Relaxed structures from a DFT study of P substituting for Al at the coincidence interface of Al-terminated θ-CuAl2(001) with two sheets of graphene

They can include metastable forms and reference structures, such as a clean host or a free molecule. Learned potentials proposed many of the starting structures, and made any amorphous part.

A periodic cell (Al59C80Cu30P), relaxed in r2SCAN+rVV10 with the first 58 atoms held:
170
Lattice="5.9905 5.9905 0 -11.981 5.9905 0 -0.4196 -0.4196 19.7198" pbc="T T T"
C -1.664 1.918 14.944
C -3.055 2.309 14.935
C 0.729 2.502 14.941
C -0.66 2.914 14.92
C -5.859 3.106 14.927
C -7.25 3.51 14.918
C -1.061 4.307 14.917
C -2.451 4.716 14.936
C -7.655 4.902 14.927
C -9.041 5.315 14.938
C -0.06 5.302 14.94
C -5.254 5.507 14.93
C 3.722 5.499 14.941
C 2.335 5.91 14.925
C -2.864 6.102 14.932
C -4.254 6.506 14.918
C -9.45 6.704 14.92
C -10.842 7.105 14.925
C 1.934 7.302 14.92
C -8.452 7.706 14.935
C 0.545 7.71 14.938
C -4.659 7.897 14.932
C -6.044 8.309 14.936
C -2.257 8.504 14.942
C -8.843 9.097 14.944
C -6.454 9.7 14.917
C -7.846 10.1 14.92
C -5.459 10.701 14.94
C -1.261 0.516 14.996
C 1.737 3.51 14.996
C -3.456 3.708 14.985
C -4.858 4.113 14.963
C 1.332 4.911 14.953
C -6.648 5.902 14.963
C -11.84 6.102 14.953
C -0.46 6.701 14.998
C -1.862 7.109 14.981
C -7.053 7.305 14.985
C -3.652 8.898 14.981
C -4.059 10.301 14.998
Cu -1.098 0.675 17.244
Cu 1.895 3.673 17.244
Cu -3.961 3.789 17.232
Cu -6.971 6.799 17.232
Cu -0.973 6.787 17.231
Cu -3.974 9.788 17.231
Al -3.086 1.701 18.49
Al -6.033 2.825 18.484
Al -0.11 2.755 18.494
Al -7.935 4.728 18.484
Al -1.942 4.727 18.487
Al 3.975 4.66 18.494
Al -10.982 5.792 18.486
Al -4.933 5.828 18.483
Al 1.022 5.769 18.486
Al -9.06 7.675 18.49
Al -3.03 7.73 18.478
Al -6.034 8.819 18.487
Al 1.437 2.1 1.091
Al -1.553 3.219 1.099
Al -5.625 5.129 1.097
Al 0.337 5.127 1.112
Al -8.626 6.218 1.098
Al -2.632 6.224 1.105
Al 3.321 6.207 1.09
Al -4.52 8.112 1.089
Al 1.448 8.127 1.119
Al -7.537 9.211 1.091
Al -1.537 9.211 1.115
Al -5.635 11.1 1.101
Cu -0.613 1.164 2.273
Cu -3.594 4.18 2.313
Cu 2.389 4.159 2.278
Cu -6.578 7.158 2.275
Cu -0.596 7.173 2.332
Cu -3.578 10.155 2.295
Al 0.348 3.207 3.449
Al 4.444 5.103 3.437
Al -10.54 6.197 3.448
Al -8.624 8.112 3.446
Al -2.64 2.129 3.466
Al -5.613 3.188 3.53
Al -7.535 5.119 3.473
Al -1.564 5.139 3.495
Al -4.535 6.222 3.485
Al 1.425 6.202 3.483
Al -2.622 8.129 3.502
Al -5.592 9.165 3.473
Cu -0.589 1.155 4.647
Cu 2.393 4.164 4.645
Cu -3.567 4.166 4.723
Cu -6.603 7.164 4.67
Cu -3.579 10.171 4.694
Cu -0.611 7.143 4.76
Al 1.424 2.143 5.806
Al -1.515 3.174 5.813
Al -5.661 5.082 5.778
Al 0.36 5.076 5.842
Al -8.653 6.237 5.807
Al -2.68 6.237 5.848
Al 3.366 6.186 5.804
Al -7.544 9.202 5.787
Al -5.663 11.079 5.788
Al -4.515 2.092 5.853
Al -4.57 8.113 5.856
Al -1.598 9.134 5.962
Cu -0.554 1.108 7.079
Cu 2.411 4.135 7.068
Cu -6.586 7.138 7.132
Cu -3.647 10.12 7.117
Cu -3.512 4.147 7.21
Cu -0.601 7.079 7.242
Al -5.799 9.312 8.04
Al -2.611 1.998 8.085
Al -5.637 3.184 8.113
Al -7.585 5.033 8.063
Al 4.353 5.165 8.139
Al -10.468 6.178 8.069
Al 1.527 6.189 8.103
Al -8.606 8.11 8.081
Al -1.102 4.579 8.166
Al 0.731 2.815 8.342
Al -4.985 5.844 8.325
P -2.648 6.302 8.31
C -0.229 1.399 11.626
C -1.622 1.804 11.627
C 0.775 2.404 11.635
C -4.421 2.598 11.62
C -5.816 3.002 11.616
C -2.026 3.198 11.631
C -3.418 3.601 11.626
C 0.37 3.798 11.647
C -1.023 4.202 11.646
C -6.22 4.394 11.621
C 2.766 4.395 11.629
C -7.612 4.798 11.613
C 1.374 4.8 11.638
C -3.821 4.994 11.628
C -5.216 5.397 11.614
C 3.77 5.399 11.624
C -10.411 5.594 11.616
C -1.427 5.594 11.646
C -11.806 5.998 11.62
C -2.819 5.998 11.641
C -8.016 6.193 11.616
C 0.969 6.193 11.629
C -9.408 6.598 11.626
C -0.425 6.597 11.632
C -5.62 6.793 11.611
C 3.365 6.792 11.629
C -7.013 7.197 11.617
C 1.973 7.196 11.627
C -3.224 7.39 11.627
C -4.616 7.795 11.615
C -9.812 7.989 11.637
C -0.829 7.989 11.619
C -2.221 8.393 11.617
C -7.416 8.589 11.621
C -8.81 8.993 11.63
C -5.021 9.188 11.612
C -6.414 9.592 11.621
C -2.625 9.786 11.611
C -4.017 10.191 11.612
C -6.818 10.984 11.623
Cu -1.046 0.732 19.608
Cu 1.948 3.728 19.613
Cu -4 3.764 19.617
Cu -6.993 6.761 19.6
Cu -1.007 6.762 19.624
Cu -3.994 9.752 19.609

A periodic cell (Al60C80Cu30), relaxed in r2SCAN+rVV10 with the first 58 atoms held:
170
Lattice="5.9905 5.9905 0 -11.981 5.9905 0 -0.4196 -0.4196 19.7198" pbc="T T T"
C -1.664 1.918 14.944
C -3.055 2.309 14.935
C 0.729 2.502 14.941
C -0.66 2.914 14.92
C -5.859 3.106 14.927
C -7.25 3.51 14.918
C -1.061 4.307 14.917
C -2.451 4.716 14.936
C -7.655 4.902 14.927
C -9.041 5.315 14.938
C -0.06 5.302 14.94
C -5.254 5.507 14.93
C 3.722 5.499 14.941
C 2.335 5.91 14.925
C -2.864 6.102 14.932
C -4.254 6.506 14.918
C -9.45 6.704 14.92
C -10.842 7.105 14.925
C 1.934 7.302 14.92
C -8.452 7.706 14.935
C 0.545 7.71 14.938
C -4.659 7.897 14.932
C -6.044 8.309 14.936
C -2.257 8.504 14.942
C -8.843 9.097 14.944
C -6.454 9.7 14.917
C -7.846 10.1 14.92
C -5.459 10.701 14.94
C -1.261 0.516 14.996
C 1.737 3.51 14.996
C -3.456 3.708 14.985
C -4.858 4.113 14.963
C 1.332 4.911 14.953
C -6.648 5.902 14.963
C -11.84 6.102 14.953
C -0.46 6.701 14.998
C -1.862 7.109 14.981
C -7.053 7.305 14.985
C -3.652 8.898 14.981
C -4.059 10.301 14.998
Cu -1.098 0.675 17.244
Cu 1.895 3.673 17.244
Cu -3.961 3.789 17.232
Cu -6.971 6.799 17.232
Cu -0.973 6.787 17.231
Cu -3.974 9.788 17.231
Al -3.086 1.701 18.49
Al -6.033 2.825 18.484
Al -0.11 2.755 18.494
Al -7.935 4.728 18.484
Al -1.942 4.727 18.487
Al 3.975 4.66 18.494
Al -10.982 5.792 18.486
Al -4.933 5.828 18.483
Al 1.022 5.769 18.486
Al -9.06 7.675 18.49
Al -3.03 7.73 18.478
Al -6.034 8.819 18.487
Al 1.437 2.11 1.11
Al -1.547 3.216 1.1
Al -5.629 5.135 1.089
Al 0.341 5.121 1.11
Al -8.627 6.228 1.101
Al -2.637 6.23 1.101
Al 3.328 6.207 1.11
Al -4.53 8.126 1.101
Al 1.458 8.125 1.102
Al -7.543 9.212 1.099
Al -1.532 9.226 1.107
Al -5.643 11.104 1.109
Cu -0.608 1.17 2.295
Cu -3.587 4.18 2.287
Cu 2.389 4.164 2.296
Cu -6.582 7.174 2.287
Cu -0.591 7.174 2.29
Cu -3.587 10.171 2.29
Al -2.63 2.145 3.476
Al -5.62 3.213 3.477
Al 0.362 3.204 3.485
Al -7.548 5.144 3.477
Al -1.558 5.143 3.477
Al 4.424 5.135 3.485
Al -10.548 6.206 3.476
Al -4.554 6.208 3.47
Al 1.435 6.204 3.477
Al -8.618 8.134 3.476
Al -2.625 8.137 3.472
Al -5.619 9.203 3.476
Cu -0.596 1.177 4.692
Cu -3.59 4.177 4.683
Cu 2.395 4.175 4.693
Cu -6.586 7.173 4.684
Cu -0.596 7.173 4.686
Cu -3.59 10.166 4.686
Al -4.536 2.13 5.844
Al -1.539 3.229 5.841
Al -5.644 5.122 5.838
Al 0.345 5.125 5.847
Al -8.635 6.225 5.844
Al -2.646 6.224 5.842
Al -4.537 8.117 5.842
Al -7.532 9.221 5.843
Al -1.54 9.22 5.843
Al -5.64 11.111 5.846
Al 1.453 2.128 5.852
Al 3.346 6.225 5.851
Cu -0.59 1.181 7.144
Cu -3.593 4.175 7.131
Cu 2.398 4.182 7.144
Cu -6.588 7.17 7.135
Cu -0.598 7.172 7.137
Cu -3.59 10.163 7.134
Al -2.662 2.111 8.099
Al -5.669 3.255 8.096
Al 0.317 3.265 8.097
Al -7.509 5.096 8.097
Al -1.525 5.103 8.098
Al 4.482 5.093 8.098
Al -10.489 6.248 8.097
Al -4.516 6.244 8.094
Al 1.485 6.266 8.093
Al -8.66 8.099 8.099
Al -2.679 8.086 8.094
Al -5.662 9.24 8.097
C -0.02 0.011 11.618
C -0.424 1.404 11.618
C -1.817 1.808 11.619
C 1.972 2.003 11.623
C 0.579 2.407 11.619
C -4.617 2.603 11.619
C -6.01 3.007 11.619
C 2.975 3.007 11.619
C -2.221 3.202 11.619
C -3.614 3.606 11.619
C 0.175 3.8 11.621
C -1.218 4.205 11.622
C -6.415 4.4 11.625
C 2.57 4.399 11.618
C -7.807 4.804 11.619
C 1.179 4.803 11.619
C -4.018 4.998 11.619
C 4.967 4.998 11.621
C -5.412 5.402 11.621
C 3.574 5.403 11.619
C -10.607 5.598 11.617
C -1.622 5.597 11.616
C -3.016 6.002 11.621
C -8.212 6.197 11.62
C 0.774 6.197 11.617
C -9.604 6.601 11.623
C -0.619 6.602 11.616
C -5.816 6.796 11.62
C 3.17 6.796 11.624
C -7.208 7.2 11.619
C 1.778 7.2 11.623
C -3.42 7.394 11.624
C -4.812 7.798 11.622
C -1.023 7.993 11.616
C -2.416 8.398 11.617
C -7.612 8.593 11.619
C -5.217 9.192 11.617
C -6.609 9.596 11.623
C -2.821 9.791 11.617
C -4.212 10.195 11.617
Cu -1.041 0.731 19.619
Cu 1.95 3.73 19.62
Cu -3.998 3.766 19.607
Cu -6.994 6.763 19.606
Cu -1.005 6.763 19.611
Cu -3.997 9.755 19.611

A periodic cell (Al59C80Cu30P), relaxed in r2SCAN+rVV10 with the first 58 atoms held:
170
Lattice="5.9905 5.9905 0 -11.981 5.9905 0 -0.4196 -0.4196 19.7198" pbc="T T T"
C -1.664 1.918 14.944
C -3.055 2.309 14.935
C 0.729 2.502 14.941
C -0.66 2.914 14.92
C -5.859 3.106 14.927
C -7.25 3.51 14.918
C -1.061 4.307 14.917
C -2.451 4.716 14.936
C -7.655 4.902 14.927
C -9.041 5.315 14.938
C -0.06 5.302 14.94
C -5.254 5.507 14.93
C 3.722 5.499 14.941
C 2.335 5.91 14.925
C -2.864 6.102 14.932
C -4.254 6.506 14.918
C -9.45 6.704 14.92
C -10.842 7.105 14.925
C 1.934 7.302 14.92
C -8.452 7.706 14.935
C 0.545 7.71 14.938
C -4.659 7.897 14.932
C -6.044 8.309 14.936
C -2.257 8.504 14.942
C -8.843 9.097 14.944
C -6.454 9.7 14.917
C -7.846 10.1 14.92
C -5.459 10.701 14.94
C -1.261 0.516 14.996
C 1.737 3.51 14.996
C -3.456 3.708 14.985
C -4.858 4.113 14.963
C 1.332 4.911 14.953
C -6.648 5.902 14.963
C -11.84 6.102 14.953
C -0.46 6.701 14.998
C -1.862 7.109 14.981
C -7.053 7.305 14.985
C -3.652 8.898 14.981
C -4.059 10.301 14.998
Cu -1.098 0.675 17.244
Cu 1.895 3.673 17.244
Cu -3.961 3.789 17.232
Cu -6.971 6.799 17.232
Cu -0.973 6.787 17.231
Cu -3.974 9.788 17.231
Al -3.086 1.701 18.49
Al -6.033 2.825 18.484
Al -0.11 2.755 18.494
Al -7.935 4.728 18.484
Al -1.942 4.727 18.487
Al 3.975 4.66 18.494
Al -10.982 5.792 18.486
Al -4.933 5.828 18.483
Al 1.022 5.769 18.486
Al -9.06 7.675 18.49
Al -3.03 7.73 18.478
Al -6.034 8.819 18.487
Al 1.437 2.109 1.111
Al -1.538 3.209 1.084
Al -5.638 5.128 1.07
Al 0.345 5.109 1.101
Al -8.626 6.236 1.073
Al -2.629 6.227 1.091
Al 3.338 6.202 1.115
Al -4.528 8.119 1.072
Al 1.464 8.106 1.074
Al -7.539 9.215 1.091
Al -1.525 9.218 1.077
Al -5.647 11.108 1.089
Cu -3.586 4.166 2.236
Cu -3.582 10.168 2.242
Cu -0.599 1.168 2.291
Cu 2.395 4.159 2.296
Cu -6.577 7.175 2.258
Cu -0.575 7.161 2.26
Al -2.625 2.111 3.446
Al -5.618 3.2 3.442
Al -7.525 5.137 3.424
Al -1.524 5.113 3.431
Al -10.544 6.215 3.438
Al -4.537 6.207 3.435
Al -2.609 8.113 3.418
Al -5.631 9.201 3.425
Al 0.377 3.192 3.497
Al 4.419 5.135 3.495
Al 1.438 6.19 3.47
Al -8.618 8.128 3.469
Cu -3.563 4.147 4.584
Cu -6.573 7.163 4.648
Cu -3.576 10.133 4.578
Cu -0.605 1.163 4.71
Cu 2.396 4.177 4.709
Cu -0.588 7.154 4.651
Al -5.652 11.074 5.747
Al -4.531 2.122 5.792
Al -1.529 3.235 5.797
Al -5.597 5.12 5.765
Al 0.349 5.138 5.848
Al -8.644 6.241 5.754
Al -2.648 6.207 5.756
Al -4.584 8.083 5.839
Al -7.542 9.171 5.825
Al -1.488 9.209 5.786
Al 1.421 2.138 5.866
Al 3.348 6.192 5.911
Cu -3.574 10.149 6.847
Cu -3.56 4.17 7.005
Cu -6.627 7.144 7.084
Cu -0.647 7.213 7.112
Cu -0.594 1.145 7.183
Cu 2.395 4.164 7.21
Al 4.672 4.866 7.97
Al -8.793 7.946 8.046
Al -2.673 2.145 8.076
Al -5.521 3.2 8.1
Al 0.219 3.33 8.085
Al -1.631 5.196 8.12
Al -4.576 6.107 8.098
Al 1.443 6.305 8.09
Al -2.797 8.024 8.088
Al -7.323 5.115 8.163
Al -10.598 6.029 8.219
P -3.293 10.178 9.046
C -3.134 2.416 11.649
C -2.13 3.42 11.649
C 2.259 6.01 11.647
C 0.864 6.416 11.647
C -1.336 0.62 11.675
C -2.729 1.023 11.655
C 1.059 1.219 11.708
C -0.333 1.623 11.679
C 2.062 2.223 11.688
C -4.528 2.822 11.66
C -0.738 3.016 11.658
C 1.659 3.615 11.662
C 0.265 4.019 11.655
C -4.933 4.215 11.677
C 4.055 4.214 11.667
C -6.326 4.618 11.717
C 2.663 4.618 11.653
C -2.536 4.813 11.652
C -3.93 5.218 11.667
C 5.059 5.217 11.69
C -0.139 5.412 11.651
C -1.532 5.817 11.659
C -6.73 6.011 11.711
C -8.123 6.414 11.735
C -4.333 6.611 11.694
C -5.726 7.015 11.694
C -1.938 7.211 11.703
C -3.33 7.615 11.738
C -8.526 7.808 11.69
C 0.459 7.809 11.666
C -0.934 8.214 11.71
C -6.129 8.408 11.7
C -7.522 8.812 11.674
C -5.53 10.803 11.743
C -7.329 3.615 11.763
C -8.72 4.019 11.825
C -9.125 5.414 11.802
C -10.518 5.817 11.762
C -3.734 9.005 11.802
C -5.126 9.41 11.755
Cu -1.038 0.731 19.607
Cu 1.953 3.727 19.616
Cu -3.997 3.767 19.585
Cu -6.992 6.765 19.588
Cu -1.003 6.757 19.591
Cu -3.996 9.757 19.59

A periodic cell (Al59C80Cu30P), relaxed in r2SCAN+rVV10 with the first 58 atoms held:
170
Lattice="5.9905 5.9905 0 -11.981 5.9905 0 -0.4196 -0.4196 19.7198" pbc="T T T"
C -1.664 1.918 14.944
C -3.055 2.309 14.935
C 0.729 2.502 14.941
C -0.66 2.914 14.92
C -5.859 3.106 14.927
C -7.25 3.51 14.918
C -1.061 4.307 14.917
C -2.451 4.716 14.936
C -7.655 4.902 14.927
C -9.041 5.315 14.938
C -0.06 5.302 14.94
C -5.254 5.507 14.93
C 3.722 5.499 14.941
C 2.335 5.91 14.925
C -2.864 6.102 14.932
C -4.254 6.506 14.918
C -9.45 6.704 14.92
C -10.842 7.105 14.925
C 1.934 7.302 14.92
C -8.452 7.706 14.935
C 0.545 7.71 14.938
C -4.659 7.897 14.932
C -6.044 8.309 14.936
C -2.257 8.504 14.942
C -8.843 9.097 14.944
C -6.454 9.7 14.917
C -7.846 10.1 14.92
C -5.459 10.701 14.94
C -1.261 0.516 14.996
C 1.737 3.51 14.996
C -3.456 3.708 14.985
C -4.858 4.113 14.963
C 1.332 4.911 14.953
C -6.648 5.902 14.963
C -11.84 6.102 14.953
C -0.46 6.701 14.998
C -1.862 7.109 14.981
C -7.053 7.305 14.985
C -3.652 8.898 14.981
C -4.059 10.301 14.998
Cu -1.098 0.675 17.244
Cu 1.895 3.673 17.244
Cu -3.961 3.789 17.232
Cu -6.971 6.799 17.232
Cu -0.973 6.787 17.231
Cu -3.974 9.788 17.231
Al -3.086 1.701 18.49
Al -6.033 2.825 18.484
Al -0.11 2.755 18.494
Al -7.935 4.728 18.484
Al -1.942 4.727 18.487
Al 3.975 4.66 18.494
Al -10.982 5.792 18.486
Al -4.933 5.828 18.483
Al 1.022 5.769 18.486
Al -9.06 7.675 18.49
Al -3.03 7.73 18.478
Al -6.034 8.819 18.487
Al 1.438 2.116 1.099
Al -1.547 3.22 1.083
Al -5.623 5.126 1.067
Al 0.339 5.117 1.1
Al -8.629 6.231 1.071
Al -2.632 6.23 1.1
Al 3.316 6.209 1.089
Al -4.519 8.124 1.068
Al 1.457 8.131 1.095
Al -7.548 9.219 1.07
Al -1.525 9.226 1.094
Al -5.645 11.093 1.092
Cu -6.575 7.178 2.234
Cu -0.613 1.166 2.254
Cu -3.578 4.177 2.271
Cu 2.386 4.171 2.27
Cu -0.584 7.173 2.281
Cu -3.581 10.173 2.258
Al -2.643 2.142 3.449
Al -7.54 5.129 3.414
Al -10.539 6.218 3.448
Al -4.531 6.208 3.417
Al -8.63 8.143 3.423
Al -5.618 9.223 3.422
Al -5.612 3.206 3.47
Al 0.348 3.223 3.453
Al -1.55 5.141 3.477
Al 4.415 5.131 3.457
Al 1.436 6.196 3.467
Al -2.615 8.129 3.455
Cu -0.614 1.192 4.612
Cu -6.6 7.178 4.569
Cu -3.584 10.169 4.645
Cu -3.588 4.163 4.679
Cu 2.39 4.168 4.669
Cu -0.576 7.164 4.685
Al -5.658 5.103 5.722
Al -4.5 8.098 5.747
Al 1.446 2.112 5.787
Al -1.528 3.234 5.804
Al 0.368 5.116 5.845
Al -8.656 6.171 5.83
Al -2.619 6.188 5.829
Al 3.36 6.212 5.816
Al -1.564 9.209 5.803
Al -7.531 9.255 5.79
Al -5.621 11.144 5.782
Al -4.538 2.112 5.876
Cu -6.582 7.171 6.837
Cu -0.584 1.203 7.05
Cu 2.454 4.106 7.142
Cu -3.619 4.165 7.138
Cu -3.585 10.113 7.077
Cu -0.584 7.169 7.17
Al -5.857 3.432 7.947
Al -2.773 7.957 8.023
Al -2.636 2.101 8.075
Al 0.352 3.224 8.083
Al -1.513 5.068 8.099
Al 4.478 5.179 8.088
Al -10.602 6.16 8.107
Al 1.54 6.212 8.087
Al -8.692 7.934 8.095
Al -4.666 6.14 8.178
Al -5.586 9.373 8.165
P -6.516 7.405 9.036
C -3.086 2.318 11.648
C -2.082 3.321 11.649
C -0.09 5.313 11.647
C -1.484 5.718 11.649
C 0.913 6.317 11.641
C 0.507 7.711 11.641
C -1.289 0.52 11.675
C 1.107 1.12 11.684
C -0.285 1.524 11.666
C 2.111 2.123 11.707
C -4.48 2.723 11.651
C -0.69 2.917 11.655
C -7.28 3.518 11.675
C 1.707 3.516 11.687
C 0.314 3.92 11.66
C -4.884 4.116 11.687
C 4.103 4.114 11.728
C -6.277 4.521 11.714
C 2.71 4.519 11.69
C -2.488 4.715 11.659
C -3.881 5.119 11.696
C 5.106 5.119 11.706
C -9.075 5.314 11.704
C -10.47 5.718 11.69
C 2.307 5.912 11.661
C -4.286 6.512 11.747
C 3.309 6.915 11.661
C -1.889 7.112 11.663
C -3.282 7.515 11.708
C -0.886 8.115 11.651
C -3.686 8.908 11.711
C -5.079 9.312 11.748
C -2.682 9.911 11.687
C -5.482 10.705 11.711
C -6.681 5.911 11.784
C -8.073 6.316 11.756
C -5.676 6.914 11.815
C -8.478 7.71 11.761
C -6.081 8.31 11.812
C -7.475 8.714 11.786
Cu -1.04 0.729 19.603
Cu 1.947 3.73 19.6
Cu -3.994 3.769 19.591
Cu -6.992 6.763 19.583
Cu -1.004 6.763 19.601
Cu -3.994 9.758 19.592

A periodic cell (Al59C80Cu30P), relaxed in r2SCAN+rVV10 with the first 58 atoms held:
170
Lattice="5.9905 5.9905 0 -11.981 5.9905 0 -0.4196 -0.4196 19.7198" pbc="T T T"
C -1.664 1.918 14.944
C -3.055 2.309 14.935
C 0.729 2.502 14.941
C -0.66 2.914 14.92
C -5.859 3.106 14.927
C -7.25 3.51 14.918
C -1.061 4.307 14.917
C -2.451 4.716 14.936
C -7.655 4.902 14.927
C -9.041 5.315 14.938
C -0.06 5.302 14.94
C -5.254 5.507 14.93
C 3.722 5.499 14.941
C 2.335 5.91 14.925
C -2.864 6.102 14.932
C -4.254 6.506 14.918
C -9.45 6.704 14.92
C -10.842 7.105 14.925
C 1.934 7.302 14.92
C -8.452 7.706 14.935
C 0.545 7.71 14.938
C -4.659 7.897 14.932
C -6.044 8.309 14.936
C -2.257 8.504 14.942
C -8.843 9.097 14.944
C -6.454 9.7 14.917
C -7.846 10.1 14.92
C -5.459 10.701 14.94
C -1.261 0.516 14.996
C 1.737 3.51 14.996
C -3.456 3.708 14.985
C -4.858 4.113 14.963
C 1.332 4.911 14.953
C -6.648 5.902 14.963
C -11.84 6.102 14.953
C -0.46 6.701 14.998
C -1.862 7.109 14.981
C -7.053 7.305 14.985
C -3.652 8.898 14.981
C -4.059 10.301 14.998
Cu -1.098 0.675 17.244
Cu 1.895 3.673 17.244
Cu -3.961 3.789 17.232
Cu -6.971 6.799 17.232
Cu -0.973 6.787 17.231
Cu -3.974 9.788 17.231
Al -3.086 1.701 18.49
Al -6.033 2.825 18.484
Al -0.11 2.755 18.494
Al -7.935 4.728 18.484
Al -1.942 4.727 18.487
Al 3.975 4.66 18.494
Al -10.982 5.792 18.486
Al -4.933 5.828 18.483
Al 1.022 5.769 18.486
Al -9.06 7.675 18.49
Al -3.03 7.73 18.478
Al -6.034 8.819 18.487
Al 1.44 2.106 1.094
Al -1.539 3.22 1.086
Al -5.611 5.129 1.068
Al 0.348 5.121 1.093
Al -8.631 6.225 1.077
Al -2.638 6.229 1.092
Al 3.326 6.209 1.099
Al -4.521 8.124 1.074
Al 1.467 8.127 1.081
Al -7.537 9.217 1.068
Al -1.526 9.236 1.1
Al -5.64 11.099 1.105
Cu -6.57 7.17 2.238
Cu -0.605 1.171 2.274
Cu -3.571 4.172 2.27
Cu 2.399 4.166 2.263
Cu -0.583 7.175 2.258
Cu -3.585 10.165 2.273
Al 0.37 3.208 3.444
Al -7.543 5.117 3.42
Al -4.521 6.207 3.427
Al 1.456 6.205 3.446
Al -8.616 8.135 3.414
Al -5.616 9.22 3.445
Al -2.619 2.148 3.47
Al -5.6 3.214 3.459
Al -1.539 5.135 3.455
Al 4.434 5.136 3.47
Al -10.537 6.216 3.465
Al -2.621 8.13 3.467
Cu -6.567 7.165 4.574
Cu -0.567 7.168 4.628
Cu -0.591 1.207 4.666
Cu -3.571 4.174 4.668
Cu 2.398 4.179 4.653
Cu -3.593 10.171 4.685
Al -8.644 6.232 5.731
Al -4.534 2.124 5.844
Al 1.477 2.142 5.777
Al -5.638 5.076 5.776
Al 0.336 5.13 5.798
Al -2.604 6.215 5.808
Al 3.367 6.215 5.812
Al -4.495 8.129 5.814
Al -7.548 9.24 5.806
Al -1.569 9.191 5.802
Al -5.633 11.151 5.84
Al -1.545 3.23 5.851
Cu -6.581 7.162 6.846
Cu -0.567 1.185 7.132
Cu -3.613 4.15 7.133
Cu 2.389 4.154 7.07
Cu -0.559 7.168 7.088
Cu -3.658 10.174 7.177
Al -10.307 6.478 7.944
Al -5.796 3.327 8.024
Al -2.676 2.053 8.088
Al 0.311 3.304 8.066
Al -1.549 5.146 8.115
Al 4.408 5.152 8.103
Al -4.343 6.227 8.136
Al 1.483 6.17 8.099
Al -2.564 8.147 8.114
Al -5.806 9.235 8.135
Al -7.625 5.226 8.177
P -6.336 7.054 9.046
C 0.031 0.051 11.666
C -0.373 1.444 11.652
C -1.766 1.848 11.654
C 2.023 2.044 11.687
C 0.63 2.447 11.657
C -4.567 2.643 11.672
C -5.96 3.049 11.681
C 3.026 3.047 11.707
C -2.171 3.243 11.66
C -3.564 3.647 11.681
C 0.225 3.841 11.656
C -1.167 4.245 11.66
C -6.363 4.441 11.73
C 2.622 4.439 11.675
C -7.757 4.846 11.725
C 1.229 4.843 11.657
C -3.969 5.039 11.719
C 5.018 5.038 11.684
C 3.625 5.443 11.672
C -10.557 5.638 11.678
C -1.572 5.639 11.665
C -2.966 6.043 11.703
C 0.825 6.238 11.652
C -9.553 6.642 11.703
C -0.569 6.643 11.656
C 3.221 6.836 11.662
C 1.828 7.241 11.661
C -3.37 7.436 11.719
C -0.973 8.035 11.665
C -2.366 8.439 11.683
C -5.166 9.231 11.731
C -6.56 9.636 11.73
C -2.77 9.833 11.693
C -4.163 10.235 11.695
C -5.361 5.443 11.775
C -8.162 6.239 11.763
C -5.764 6.836 11.825
C -7.161 7.242 11.818
C -4.761 7.839 11.775
C -7.563 8.634 11.765
Cu -1.039 0.727 19.607
Cu 1.951 3.73 19.598
Cu -3.989 3.765 19.591
Cu -6.994 6.76 19.583
Cu -1.005 6.767 19.597
Cu -3.995 9.756 19.596
